Relaxed structures from a DFT study of P on Si's site in HfSiO4 (I41/amd)

They can include metastable forms and reference structures, such as a clean host or a free molecule. Learned potentials proposed many of the starting structures, and made any amorphous part.

A periodic cell (Hf30O120PSi29, net moment 1 μB), relaxed in HSE06:
180
Lattice="9.8718 3.2906 8.9562 3.2906 -9.8718 -8.9562 -3.2906 9.8718 -8.9562" pbc="T T T"
O -0.003 0.427 -16.754
Si -0.004 1.639 -15.677
O 1.229 -1.65 -15.26
O 1.209 1.635 -14.599
Hf 3.289 1.639 -14.183
O 3.305 -0.445 -13.774
O -0.004 3.722 -13.108
Si 3.292 -1.644 -12.68
Hf -0.004 1.644 -12.693
O 2.076 -4.939 -12.277
O 2.083 1.642 -12.279
O 4.508 1.626 -12.281
O 2.064 -1.649 -11.624
O 4.469 -1.585 -11.569
Si 3.282 -4.947 -11.193
Si 3.295 1.645 -11.2
Hf -0.006 4.935 -11.197
O -0.006 0.435 -10.789
O 6.579 0.418 -10.828
O 6.586 2.837 -10.801
O 0 2.857 -10.786
O 3.28 -6.155 -10.113
O 3.298 -3.727 -10.125
O 3.277 0.443 -10.112
O 3.299 2.861 -10.126
Hf 3.288 -8.234 -9.704
Hf 3.281 -1.638 -9.702
Si 0.001 1.645 -9.709
Si 6.583 1.623 -9.728
Hf 3.293 4.941 -9.705
O 5.368 -1.651 -9.279
O 1.206 -1.633 -9.305
O -1.212 4.938 -9.292
O 1.213 4.936 -9.284
O 5.372 4.929 -9.303
O 5.372 -4.959 -8.616
O 5.374 1.626 -8.644
O 7.793 1.623 -8.645
O 1.212 1.651 -8.631
O -1.201 8.219 -8.618
Hf 3.296 -4.938 -8.209
Si 6.584 -1.654 -8.207
Hf 3.292 1.652 -8.215
Si -0.002 4.936 -8.211
Si 6.576 4.935 -8.218
O 3.29 -7.02 -7.795
O 3.288 -2.857 -7.799
O 3.289 -0.432 -7.796
O 3.301 3.738 -7.794
O 3.316 6.166 -7.796
O 6.584 -2.867 -7.133
O 6.583 -0.441 -7.132
O -0.008 3.723 -7.136
O 6.57 3.725 -7.139
O 0.004 6.146 -7.127
O 6.562 6.152 -7.146
Hf 6.584 -4.946 -6.712
Si 3.292 -1.645 -6.72
Hf 0.001 1.645 -6.722
Hf 6.585 1.641 -6.731
Si 3.289 4.955 -6.717
Hf 0.021 8.214 -6.69
O 2.083 -4.931 -6.309
O 4.504 -4.937 -6.298
O 2.081 1.643 -6.308
O 4.505 1.645 -6.309
O 8.669 1.646 -6.318
O 2.194 8.162 -6.227
O 4.505 -1.651 -5.644
O 8.662 -1.653 -5.648
O 2.085 -1.642 -5.639
O 2.07 4.924 -5.648
O 8.654 4.937 -5.646
O 4.486 4.96 -5.619
Si 3.289 -4.935 -5.226
Hf 6.583 -1.65 -5.23
Si 3.293 1.64 -5.23
Si 9.878 1.642 -5.235
Hf 0.001 4.926 -5.221
Hf 6.572 4.942 -5.232
P 3.439 8.072 -5.23
O 6.582 -6.155 -4.809
O 6.58 -3.731 -4.811
O 0.003 0.427 -4.814
O 6.585 0.435 -4.82
O -0.004 2.847 -4.814
O 6.578 2.86 -4.818
O 0.01 7.01 -4.796
O 6.553 7.029 -4.843
O 9.875 -3.743 -4.152
O 3.294 0.427 -4.151
O 9.867 0.429 -4.161
O 9.869 2.855 -4.158
O 3.351 9.318 -4.232
O 3.287 -3.726 -4.144
O 3.285 2.848 -4.149
O 2.984 7.005 -4.022
Si 6.578 -4.941 -3.733
Hf 9.875 -1.654 -3.746
Hf 3.295 -1.648 -3.73
Si 0.001 1.636 -3.735
Si 6.58 1.647 -3.743
Hf 3.269 4.922 -3.717
Si 6.56 8.226 -3.744
O 7.798 -1.651 -3.327
O 1.217 -1.644 -3.317
O 5.374 -1.647 -3.328
O 1.199 4.89 -3.313
O 7.783 4.947 -3.327
O 5.359 4.953 -3.317
O 5.366 -4.94 -2.656
O 7.793 -4.941 -2.661
O 1.211 1.637 -2.655
O 5.367 1.645 -2.665
O 7.79 1.648 -2.665
O 5.349 8.199 -2.664
O 7.778 8.216 -2.666
Si 6.586 -1.649 -2.252
Hf 9.866 1.642 -2.251
Hf 9.873 -4.952 -2.247
Hf 3.289 1.634 -2.241
Si 6.575 4.942 -2.245
Hf 3.26 8.194 -2.225
O 3.309 -2.859 -1.813
O 9.892 -2.867 -1.843
O 3.31 -0.441 -1.813
O 9.883 -0.438 -1.842
O 3.286 3.709 -1.822
O 3.3 6.127 -1.792
O 6.582 -2.858 -1.175
O 6.583 -0.433 -1.181
O 6.579 3.727 -1.172
O 6.58 6.146 -1.161
O 6.581 10.297 -1.174
Si 9.891 -1.654 -0.771
Hf 6.572 1.653 -0.76
Hf 6.575 8.22 -0.755
Si 3.308 -1.651 -0.729
Si 3.295 4.909 -0.732
O 11.082 -4.944 -0.334
O 2.074 1.629 -0.326
O 8.655 1.638 -0.336
O 4.492 1.654 -0.343
O 4.502 8.221 -0.328
O 8.675 -1.658 0.29
O 11.093 -1.646 0.319
O 4.505 4.909 0.342
O 8.662 4.935 0.324
O 4.511 -1.648 0.37
Hf 6.608 -1.617 0.723
Si 3.29 1.632 0.745
Si 9.873 1.655 0.733
Hf 6.585 4.934 0.744
Hf 6.588 11.511 0.736
O 6.517 0.463 1.111
O 6.584 2.865 1.16
O 6.583 7.011 1.157
O 6.585 9.435 1.156
O 3.307 0.419 1.824
O 9.912 0.446 1.809
O 3.29 2.841 1.829
O 9.87 2.863 1.813
Hf 9.879 -1.627 2.212
Si 6.575 1.64 2.221
Si 6.584 8.223 2.232
O 7.798 -1.342 2.52
O 7.795 4.928 2.65
O 5.371 4.926 2.656
O 5.376 1.627 3.316
O 7.794 1.632 3.293
O 7.794 8.222 3.312
Hf 9.879 1.642 3.719
Si 6.585 4.919 3.728
O 9.882 -0.427 4.144
O 6.586 3.699 4.799
Hf 6.59 1.616 5.189
O 8.662 1.633 5.624
O 8.661 4.924 6.298
Si 9.871 1.639 6.707
O 9.87 2.847 7.789

A periodic cell (Hf30O120PSi29, charge -1), relaxed in HSE06:
180
Lattice="9.8718 3.2906 8.9562 3.2906 -9.8718 -8.9562 -3.2906 9.8718 -8.9562" pbc="T T T"
O 0.013 0.435 -16.745
Si 0.01 1.649 -15.671
O 1.223 -1.653 -15.256
O 1.222 1.642 -14.594
Hf 3.308 1.646 -14.17
O 3.296 -0.445 -13.779
O 0 3.72 -13.112
Si 3.298 -1.651 -12.694
Hf 0.003 1.644 -12.69
O 2.079 -4.939 -12.271
O 2.071 1.649 -12.263
O 4.483 1.667 -12.264
O 4.482 -1.667 -11.599
O 2.074 -1.639 -11.626
Si 3.284 -4.933 -11.188
Si 3.282 1.649 -11.182
Hf -0.005 4.93 -11.198
O 0.005 0.43 -10.775
O -0.011 2.851 -10.782
O 6.567 0.462 -10.658
O 6.588 2.887 -10.747
O 3.289 -6.146 -10.111
O 3.271 -3.723 -10.111
O 3.29 0.445 -10.106
O 3.279 2.86 -10.099
Hf 3.287 -8.226 -9.697
Hf 3.305 -1.624 -9.701
Si 0.001 1.643 -9.7
Si 6.575 1.704 -9.652
Hf 3.29 4.931 -9.712
O 1.209 -1.647 -9.291
O 5.35 -1.632 -9.277
O -1.222 4.942 -9.292
O 1.191 4.915 -9.313
O 5.384 4.927 -9.308
O 5.371 -4.911 -8.634
O 1.207 1.661 -8.616
O 5.363 1.714 -8.576
O 7.796 1.689 -8.587
O -1.208 8.213 -8.621
Hf 3.292 -4.924 -8.215
Si 6.579 -1.63 -8.236
Hf 3.286 1.735 -8.172
Si -0.006 4.923 -8.219
Si 6.58 4.934 -8.216
O 3.287 6.152 -7.999
O 3.304 -7.01 -7.791
O 3.272 -2.843 -7.797
O 3.273 -0.398 -7.786
O 3.285 3.82 -7.758
O 6.58 -2.844 -7.147
O 6.578 -0.421 -7.142
O -0.035 3.712 -7.142
O 6.611 3.731 -7.127
O 0.029 6.136 -7.14
O 6.549 6.146 -7.137
Hf 6.582 -4.928 -6.73
Si 3.275 -1.621 -6.729
Hf -0.008 1.639 -6.716
Hf 6.582 1.657 -6.701
Si 3.289 5.135 -6.662
Hf 0.002 8.216 -6.714
O 2.072 -4.947 -6.307
O 4.497 -4.929 -6.312
O 8.671 1.641 -6.294
O 2.07 1.665 -6.285
O 4.499 1.661 -6.274
O 2.115 8.103 -6.308
O 4.466 8.102 -6.31
O 4.491 -1.64 -5.657
O 8.661 -1.641 -5.657
P 3.29 7.234 -5.702
O 2.067 -1.647 -5.643
O 2.046 4.789 -5.611
O 4.533 4.79 -5.61
O 8.668 4.942 -5.641
Hf 6.577 -1.639 -5.263
Si 3.288 -4.94 -5.232
Si 3.282 1.642 -5.211
Si 9.882 1.644 -5.221
Hf 0.01 4.911 -5.221
Hf 6.574 4.918 -5.222
O 6.572 -6.14 -4.825
O 6.576 -3.717 -4.824
O 0.004 0.424 -4.806
O 6.58 0.434 -4.81
O -0.026 2.841 -4.805
O 6.607 2.849 -4.801
O 0.013 7.004 -4.815
O 6.57 7.003 -4.815
O 3.287 -3.727 -4.16
O 9.872 -3.714 -4.167
O 3.29 7.013 -4.16
O 3.279 0.418 -4.15
O 9.88 0.433 -4.147
O 3.283 2.816 -4.094
O 9.877 2.858 -4.149
O 3.29 9.503 -3.981
Hf 3.281 -1.653 -3.751
Si 6.575 -4.931 -3.745
Hf 9.877 -1.649 -3.747
Si -0.005 1.632 -3.726
Si 6.587 1.639 -3.726
Hf 3.291 4.861 -3.694
Si 6.574 8.219 -3.74
O 5.361 -1.621 -3.358
O 7.796 -1.618 -3.358
O 1.215 -1.658 -3.312
O 1.209 4.923 -3.299
O 5.375 4.92 -3.299
O 7.798 4.929 -3.313
O 5.358 -4.939 -2.677
O 7.787 -4.931 -2.673
O 5.372 1.646 -2.653
O 7.799 1.645 -2.651
O 7.798 8.227 -2.673
O 1.209 1.639 -2.65
O 5.389 8.202 -2.645
Hf 3.288 8.344 -2.35
Hf 9.866 -4.953 -2.259
Si 6.579 -1.623 -2.301
Hf 3.288 1.628 -2.225
Hf 9.883 1.644 -2.238
Si 6.591 4.934 -2.233
O 3.292 6.152 -1.868
O 3.296 -2.861 -1.831
O 9.868 -2.856 -1.837
O 3.282 -0.441 -1.828
O 9.88 -0.433 -1.83
O 3.291 3.719 -1.801
O 6.577 -2.833 -1.242
O 6.58 -0.417 -1.209
O 6.586 3.721 -1.155
O 6.599 6.14 -1.155
O 6.578 10.308 -1.155
Si 3.282 -1.652 -0.754
Si 9.88 -1.649 -0.759
Si 3.291 4.974 -0.762
Hf 6.564 8.222 -0.754
Hf 6.585 1.661 -0.742
O 11.096 -4.919 -0.319
O 2.082 1.635 -0.328
O 4.504 1.634 -0.33
O 8.659 1.64 -0.33
O 4.517 8.241 -0.324
O 11.08 -1.659 0.332
O 4.5 -1.628 0.315
O 8.662 -1.626 0.312
O 8.658 4.918 0.33
O 4.502 4.953 0.322
Hf 6.582 -1.62 0.62
Si 9.873 1.64 0.746
Si 3.294 1.64 0.75
Hf 6.58 4.929 0.754
Hf 6.579 11.515 0.751
O 6.581 0.415 1.146
O 6.575 2.836 1.166
O 6.588 7.01 1.16
O 6.59 9.441 1.161
O 3.301 0.423 1.821
O 9.863 0.42 1.815
O 3.29 2.858 1.816
O 9.874 2.85 1.823
Hf 9.872 -1.655 2.238
Si 6.579 1.614 2.248
Si 6.586 8.225 2.231
O 5.367 4.935 2.646
O 7.786 4.924 2.647
O 5.358 1.632 3.306
O 7.801 1.631 3.303
O 7.794 8.231 3.312
Hf 9.851 1.636 3.737
Si 6.577 4.924 3.734
O 9.866 -0.449 4.129
O 6.579 3.732 4.813
Hf 6.578 1.537 5.254
O 8.673 1.653 5.645
O 8.662 4.933 6.311
Si 9.875 1.645 6.722
O 9.883 2.856 7.802

A periodic cell (Hf30O120PSi29, charge -2, net moment 1 μB), relaxed in HSE06:
180
Lattice="9.8718 3.2906 8.9562 3.2906 -9.8718 -8.9562 -3.2906 9.8718 -8.9562" pbc="T T T"
O -0.002 0.43 -16.749
Si -0.005 1.64 -15.67
O 1.206 -1.652 -15.268
O 1.21 1.637 -14.596
Hf 3.301 1.627 -14.18
O 3.303 -0.443 -13.783
O -0.011 3.708 -13.115
Si 3.321 -1.661 -12.715
Hf 0 1.635 -12.692
O 2.075 -4.938 -12.268
O 2.069 1.648 -12.265
O 4.481 1.658 -12.267
O 2.091 -1.651 -11.64
O 4.502 -1.706 -11.613
Si 3.28 -4.933 -11.183
Si 3.281 1.645 -11.184
Hf -0.006 4.919 -11.208
O 0.013 0.42 -10.774
O -0.011 2.84 -10.781
O 6.571 0.438 -10.666
O 6.579 2.87 -10.744
O 3.278 -6.152 -10.113
O 3.26 -3.73 -10.1
O 3.289 0.436 -10.117
O 3.277 2.856 -10.097
Hf 3.277 -8.229 -9.7
Hf 3.312 -1.631 -9.711
Si -0.001 1.633 -9.699
Si 6.57 1.679 -9.659
Hf 3.283 4.936 -9.682
O 1.214 -1.66 -9.293
O 5.346 -1.645 -9.27
O -1.225 4.931 -9.292
O 1.183 4.909 -9.319
O 5.376 4.919 -9.3
O 5.352 -4.95 -8.606
O 1.205 1.654 -8.615
O 5.358 1.696 -8.581
O 7.789 1.672 -8.587
O -1.236 8.21 -8.649
Hf 3.257 -4.932 -8.204
Si 6.574 -1.646 -8.229
Hf 3.282 1.751 -8.168
Si -0.008 4.912 -8.222
Si 6.572 4.926 -8.208
O 3.272 6.157 -7.962
O 3.287 -7.02 -7.791
O 3.267 -2.846 -7.797
O 3.27 -0.397 -7.79
O 3.265 3.829 -7.744
O 0.034 6.126 -7.152
O 6.57 -2.858 -7.138
O 6.574 -0.435 -7.137
O -0.043 3.702 -7.145
O 6.602 3.719 -7.127
O 6.549 6.134 -7.128
Hf 0.028 8.224 -6.777
Hf 6.565 -4.942 -6.715
Si 3.269 -1.621 -6.736
Hf -0.013 1.636 -6.714
Hf 6.576 1.647 -6.703
Si 3.247 5.174 -6.62
O 2.054 8.301 -6.584
O 2.039 -4.959 -6.308
O 4.474 -4.944 -6.309
O 8.657 1.63 -6.287
O 2.064 1.665 -6.284
O 4.494 1.663 -6.282
O 4.407 8.063 -6.297
O 2.059 -1.65 -5.652
O 8.654 -1.653 -5.652
O 4.485 -1.645 -5.662
O 2.029 4.726 -5.588
O 4.522 4.827 -5.617
O 8.656 4.927 -5.638
P 3.133 7.344 -5.519
Hf 6.568 -1.651 -5.252
Si 3.256 -4.954 -5.239
Si 3.281 1.646 -5.214
Si 9.881 1.635 -5.226
Hf 0.015 4.915 -5.218
Hf 6.552 4.913 -5.214
O 6.566 -6.152 -4.822
O 6.565 -3.73 -4.816
O -0.009 0.419 -4.808
O 6.57 0.423 -4.808
O -0.043 2.837 -4.804
O 6.603 2.836 -4.807
O 0.019 7.006 -4.849
O 6.569 6.991 -4.79
O 3.274 -3.737 -4.175
O 9.869 -3.726 -4.159
O 3.276 0.411 -4.169
O 9.879 0.424 -4.148
O 3.304 2.808 -4.091
O 9.879 2.847 -4.148
O 3.701 6.902 -4.014
O 3.291 9.457 -3.981
Hf 3.265 -1.662 -3.77
Si 6.569 -4.945 -3.737
Hf 9.868 -1.66 -3.738
Si -0.018 1.628 -3.729
Si 6.586 1.631 -3.726
Hf 3.316 4.88 -3.666
Si 6.576 8.215 -3.729
Hf 3.279 11.368 -3.705
O 5.346 -1.639 -3.352
O 7.782 -1.635 -3.356
O 1.192 -1.665 -3.329
O 5.397 4.832 -3.282
O 1.209 4.943 -3.288
O 7.81 4.92 -3.301
O 5.35 -4.952 -2.677
O 7.783 -4.948 -2.669
O 1.2 1.64 -2.659
O 5.373 1.635 -2.652
O 7.803 1.641 -2.658
O 7.812 8.211 -2.677
O 5.431 8.263 -2.594
Hf 9.854 -4.969 -2.254
Si 6.566 -1.642 -2.287
Hf 3.322 8.279 -2.348
Hf 3.284 1.624 -2.241
Hf 9.892 1.634 -2.243
Si 6.605 4.91 -2.22
O 3.233 -2.874 -1.876
O 3.22 -0.446 -1.873
O 9.85 -2.865 -1.832
O 9.865 -0.444 -1.828
O 3.285 3.699 -1.784
O 3.269 6.129 -1.798
O 6.572 -2.861 -1.243
O 6.576 -0.422 -1.219
O 6.585 6.13 -1.155
O 6.606 3.709 -1.133
O 6.584 10.311 -1.147
Si 3.23 -1.662 -0.808
Si 9.856 -1.657 -0.748
Hf 6.589 1.641 -0.74
Si 3.273 4.936 -0.727
Hf 6.57 8.221 -0.745
O 11.085 -4.929 -0.318
O 2.07 1.641 -0.338
O 4.496 1.621 -0.336
O 8.67 1.646 -0.342
O 4.517 8.22 -0.309
O 4.471 -1.646 0.192
O 11.061 -1.669 0.332
O 8.644 -1.633 0.327
O 4.491 4.924 0.346
O 8.656 4.914 0.332
Hf 6.535 -1.624 0.666
Si 3.281 1.643 0.738
Si 9.874 1.63 0.743
Hf 6.573 4.921 0.762
Hf 6.572 11.51 0.758
O 6.625 0.451 1.111
O 6.565 2.848 1.181
O 6.586 7.001 1.168
O 6.582 9.431 1.167
O 3.258 0.43 1.804
O 9.851 0.416 1.818
O 9.871 2.844 1.819
O 3.287 2.852 1.817
Si 6.577 1.613 2.243
Si 6.581 8.216 2.238
Hf 9.778 -1.671 2.256
O 5.358 4.932 2.66
O 7.779 4.917 2.652
O 5.351 1.607 3.297
O 7.792 1.622 3.309
O 7.788 8.223 3.317
Hf 9.841 1.626 3.734
Si 6.571 4.911 3.741
O 9.845 -0.456 4.136
O 6.574 3.716 4.817
O 8.657 1.641 5.648
O 8.652 4.925 6.312
Si 9.862 1.639 6.72
O 9.868 2.856 7.793

A periodic cell (Hf30O120PSi29, charge -4, net moment 1 μB), relaxed in HSE06:
180
Lattice="9.8718 3.2906 8.9562 3.2906 -9.8718 -8.9562 -3.2906 9.8718 -8.9562" pbc="T T T"
O -0.009 0.423 -16.752
Si 0.002 1.638 -15.684
O 1.193 -1.64 -15.274
O 1.208 1.659 -14.602
Hf 3.287 1.628 -14.192
O 3.267 -0.415 -13.766
O -0.011 3.717 -13.107
Si 3.313 -1.642 -12.717
Hf -0.006 1.647 -12.693
O 2.068 -4.93 -12.261
O 2.07 1.659 -12.269
O 4.491 1.656 -12.271
O 2.09 -1.656 -11.639
O 4.501 -1.596 -11.621
Si 3.294 -4.935 -11.203
Si 3.283 1.659 -11.195
Hf -0.064 4.936 -11.215
O 0.017 0.434 -10.783
O 6.556 0.431 -10.804
O -0.008 2.85 -10.78
O 6.57 2.866 -10.753
O 3.311 -6.153 -10.135
O 3.333 -3.717 -10.137
O 3.279 0.446 -10.124
O 3.294 2.866 -10.114
Hf 3.295 -8.231 -9.714
Hf 3.327 -1.639 -9.728
Si 0.005 1.642 -9.701
Si 6.577 1.616 -9.712
Hf 3.276 4.971 -9.696
O 1.233 -1.629 -9.329
O 5.354 -1.65 -9.267
O -1.21 4.915 -9.283
O 1.205 4.924 -9.29
O 5.371 4.933 -9.29
O -1.241 8.228 -8.675
O 5.382 -4.983 -8.591
O 5.366 1.628 -8.63
O 7.787 1.621 -8.628
O 1.222 1.652 -8.635
Hf 3.304 -4.947 -8.225
Si 6.578 -1.652 -8.216
Hf 3.291 1.657 -8.21
Si -0.001 4.909 -8.21
Si 6.58 4.928 -8.209
O 3.325 -7.044 -7.827
O 3.292 -2.859 -7.798
O 3.293 -0.428 -7.809
O 3.295 3.725 -7.78
O 3.298 6.132 -7.806
O 6.584 3.698 -7.157
O 6.579 -2.863 -7.123
O 6.568 -0.442 -7.123
O 0 3.697 -7.132
O -0.015 6.119 -7.141
O 6.589 6.118 -7.128
Hf 0.102 8.22 -6.765
Hf 6.594 -4.938 -6.702
Si 3.286 -1.639 -6.728
Hf 0.003 1.6 -6.691
Hf 6.579 1.638 -6.722
Si 3.294 4.951 -6.703
O 1.977 8.276 -6.455
O 2.2 -5.076 -6.406
O 4.559 -4.94 -6.278
O 4.504 1.649 -6.309
O 8.642 1.645 -6.291
O 2.087 1.651 -6.309
O 4.474 8.246 -6.308
O 4.512 -1.644 -5.661
O 2.095 -1.606 -5.646
O 8.655 -1.636 -5.632
O 2.071 4.935 -5.648
O 4.512 4.931 -5.641
O 8.668 4.913 -5.649
Si 3.312 -4.949 -5.239
Hf 6.569 -1.645 -5.211
Si 3.294 1.658 -5.224
Si 9.877 1.65 -5.238
Hf 0.014 4.94 -5.229
Hf 6.574 4.965 -5.226
P 4.89 9.203 -5.043
O 6.589 -6.15 -4.802
O 6.593 -3.722 -4.789
O -0.007 0.418 -4.828
O 6.578 0.435 -4.808
O -0.006 2.851 -4.8
O 6.583 2.856 -4.815
O -0.003 7.002 -4.81
O 6.719 6.952 -4.786
O 3.378 -3.736 -4.168
O 3.31 0.431 -4.169
O 9.869 0.441 -4.154
O 9.88 2.859 -4.153
O 3.504 9.538 -4.197
O 9.877 -3.692 -4.145
O 3.29 2.849 -4.141
O 3.317 6.965 -3.976
Hf 3.254 -1.653 -3.769
Si 6.517 8.297 -3.82
Si 6.569 -4.941 -3.719
Hf 9.859 -1.63 -3.717
Si -0.007 1.614 -3.748
Si 6.587 1.652 -3.735
Hf 3.3 5.068 -3.708
O 1.203 -1.609 -3.299
O 5.356 -1.63 -3.314
O 7.775 -1.628 -3.306
O 1.203 4.923 -3.324
O 5.392 4.934 -3.303
O 7.819 4.898 -3.3
O 5.355 -4.962 -2.654
O 1.202 1.626 -2.663
O 5.377 1.646 -2.659
O 7.806 1.65 -2.669
O 7.786 -4.932 -2.647
O 7.763 8.206 -2.631
O 5.436 8.124 -2.517
Hf 3.333 8.144 -2.377
Hf 9.889 1.645 -2.251
Hf 3.292 1.656 -2.272
Hf 9.862 -4.919 -2.226
Si 6.56 -1.635 -2.21
Si 6.6 4.925 -2.235
O 3.237 -2.864 -1.868
O 3.251 -0.427 -1.869
O 9.857 -2.845 -1.827
O 9.853 -0.427 -1.831
O 3.302 3.698 -1.789
O 3.285 6.134 -1.708
O 6.565 -2.88 -1.193
O 6.573 -0.407 -1.162
O 6.591 3.704 -1.174
O 6.578 10.319 -1.155
O 6.617 6.107 -1.125
Si 3.251 -1.644 -0.8
Hf 6.575 8.216 -0.769
Si 9.854 -1.635 -0.728
Hf 6.59 1.63 -0.739
Si 3.302 4.892 -0.708
O 8.68 1.665 -0.352
O 11.084 -4.928 -0.334
O 2.077 1.645 -0.346
O 4.501 1.624 -0.338
O 4.522 8.227 -0.281
O 4.484 -1.651 0.213
O 11.143 -1.623 0.243
O 8.666 -1.651 0.343
O 8.668 4.918 0.333
O 4.517 4.908 0.364
Si 3.286 1.646 0.733
Si 9.903 1.662 0.718
Hf 6.592 4.949 0.745
Hf 6.594 11.505 0.753
Hf 6.512 -1.62 0.951
O 6.509 2.902 1.126
O 6.638 0.511 1.192
O 6.586 7.011 1.188
O 6.586 9.445 1.181
O 3.254 0.447 1.809
O 9.944 0.437 1.756
O 3.294 2.857 1.815
O 9.887 2.871 1.776
Si 6.557 1.737 2.25
Si 6.581 8.232 2.248
Hf 9.95 -1.643 2.292
O 5.373 4.95 2.679
O 7.789 4.953 2.663
O 5.335 1.673 3.312
O 7.731 1.993 3.314
O 7.789 8.229 3.328
Hf 9.798 1.435 3.723
Si 6.585 4.96 3.746
O 10.637 -0.467 4.142
O 6.539 3.784 4.858
Hf 6.572 1.688 5.241
O 8.638 1.68 5.677
O 8.655 4.933 6.298
Si 9.869 1.66 6.724
O 9.855 2.868 7.804
